Relaxed surfaces of NiV2O6 (C2/c)

Miller indices refer to the conventional cell with roughly a = 9.9 Å, b = 8.9 Å, c = 5.7 Å, beta = 111.0°. A slab's termination, or an adsorbate's site, needn't be the most stable one. Unless it was free, the lattice is the bulk crystal's, which may come from another functional.

A (110) slab (4 Ni, 24 O and 8 V atoms, net moment 8 μB), relaxed in r2SCAN+U:
36
Lattice="5.7418 0 0 1.7738 6.4138 0 0 0 28.9188" pbc="T T F"
O 2.945 5.564 7.382
O 4.746 3.894 8.707
V 3.181 4.779 8.727
O 1.821 3.618 8.962
V 6.062 3.603 9.825
O 3.09 5.886 10.052
O 5.897 2.148 10.607
Ni 5.384 0.252 10.873
O 6.057 4.956 10.878
O 3.526 0.987 11.455
Ni 4.251 5.627 11.733
O 3.594 3.733 11.788
V 3.522 2.283 12.544
O 2.456 6.403 12.586
O 2.049 2.216 13.509
O 4.912 2.114 13.624
O 4.992 5.639 13.626
V 0.654 1.177 13.79
V 5.088 4.988 15.129
O 0.749 0.527 15.293
O 6.572 4.052 15.295
O 3.692 3.95 15.41
O 5.059 6.176 16.333
V 2.22 3.882 16.374
O 2.148 2.432 17.131
Ni 1.491 0.539 17.186
O 2.215 5.179 17.464
O 5.427 1.21 18.041
Ni 6.099 5.914 18.045
O 5.587 4.018 18.312
O 2.652 0.279 18.867
V 5.422 2.563 19.094
O 3.921 2.547 19.957
V 2.561 1.387 20.191
O 0.996 2.272 20.212
O 2.797 0.601 21.537

A (310) slab (8 Ni, 48 O and 16 V atoms, net moment 16 μB), relaxed in r2SCAN+U:
72
Lattice="5.7418 0 0 1.7738 14.118 0 0 0 31.0218" pbc="T T F"
O 0.688 4.144 7.529
O 2.816 2.359 7.697
O 5.687 1.529 7.925
V 1.173 2.8 8.201
V 4.044 1.407 8.581
O 5.334 14.025 8.691
O 1.193 3.024 9.946
O 4.065 2.103 10.198
O 2.932 9.736 10.549
O 4.768 7.649 10.879
Ni 5.286 3.442 10.995
O 1.845 7.243 10.985
Ni 2.419 2.278 11.308
V 3.193 8.389 11.322
O 5.88 5.202 11.72
V 6.072 6.844 11.725
O 3.46 3.89 11.963
O 0.616 2.376 12.372
O 3.093 1.11 12.814
O 3.116 8.694 13.022
O 6.056 7.516 13.308
O 6.573 13.119 13.55
V 3.48 4.404 13.569
O 3.57 6.032 13.676
O 3.704 12.823 13.659
V 5.048 13.958 13.841
V 0.61 2.786 14.008
Ni 1.438 8.979 14.099
O 2.009 3.808 14.338
O 4.877 3.669 14.359
Ni 4.273 7.746 14.406
O 2.018 10.803 14.55
V 2.184 12.431 14.464
O 0.686 1.446 14.947
O 5.356 9.431 14.999
O 3.251 0.333 15.461
O 2.491 8.071 15.561
O 2.159 13.09 16.023
O 5.056 6.957 16.075
O 5.497 11.718 16.472
Ni 1.468 0.657 16.616
V 5.331 10.09 16.557
O 3.732 4.595 16.684
O 0.865 4.734 16.663
Ni 6.078 13.542 16.923
V 5.132 5.617 17.014
V 2.467 8.563 17.181
O 2.172 2.371 17.346
O 3.812 9.698 17.363
V 2.262 3.999 17.453
O 6.684 9.402 17.472
O 5.428 0.887 17.714
O 4.399 13.827 18
O 2.649 7.294 18.208
O 5.126 6.027 18.65
O 2.282 4.513 19.059
V 5.412 1.559 19.297
O 5.604 3.202 19.302
V 2.549 0.015 19.7
Ni 3.322 6.125 19.714
O 3.897 1.16 20.037
Ni 6.198 4.961 20.026
O 0.974 0.754 20.143
O 4.583 12.785 20.473
O 1.677 6.3 20.824
O 4.549 5.379 21.076
O 2.181 8.496 22.331
V 1.698 6.996 22.44
V 4.569 5.603 22.821
O 5.797 6.874 23.097
O 2.926 6.045 23.325
O 5.054 4.259 23.493

A (110) slab (6 Ni, 36 O and 12 V atoms, net moment 12 μB), relaxed in r2SCAN+U with the first 26 atoms held:
54
Lattice="5.7418 0 0 1.7738 6.4138 0 0 0 35.3278" pbc="T T F"
O 2.055 2.224 13.504
O 4.926 2.095 13.638
V 0.67 1.156 13.744
O 4.972 5.705 13.689
O 0.77 0.461 15.23
V 5.072 5.01 15.175
O 6.558 4.071 15.281
O 3.687 3.942 15.415
V 2.201 3.872 16.357
O 5.04 6.154 16.416
Ni 1.435 0.513 17.13
O 2.101 2.414 17.11
O 2.17 5.157 17.453
O 5.346 1.257 17.875
O 5.415 3.999 18.218
Ni 6.08 5.9 18.198
O 2.475 0.259 18.912
V 5.315 2.541 18.97
O 3.829 2.472 19.913
O 0.958 2.343 20.047
O 6.745 5.953 20.098
V 2.444 1.404 20.153
O 2.544 0.709 21.639
V 6.845 5.258 21.584
O 2.589 4.319 21.69
O 5.46 4.19 21.824
O 2.965 5.567 7.369
O 4.773 3.897 8.692
V 3.206 4.78 8.712
O 1.845 3.621 8.954
V 6.085 3.606 9.814
O 3.121 5.883 10.037
O 5.917 2.148 10.588
Ni 5.4 0.253 10.837
O 6.075 4.957 10.873
O 3.549 0.992 11.455
Ni 4.28 5.63 11.742
O 3.633 3.735 11.809
O 2.472 6.397 12.531
V 3.54 2.28 12.555
O 5.044 0.017 22.797
V 3.976 4.134 22.773
O 3.883 2.679 23.518
Ni 3.236 0.784 23.586
O 3.967 5.422 23.873
O 1.441 1.457 24.455
Ni 2.116 6.161 24.491
O 1.599 4.266 24.739
O 4.395 0.531 25.291
V 1.431 2.807 25.514
O 5.67 2.793 26.373
V 4.309 1.634 26.615
O 2.743 2.517 26.635
O 4.55 0.847 27.959
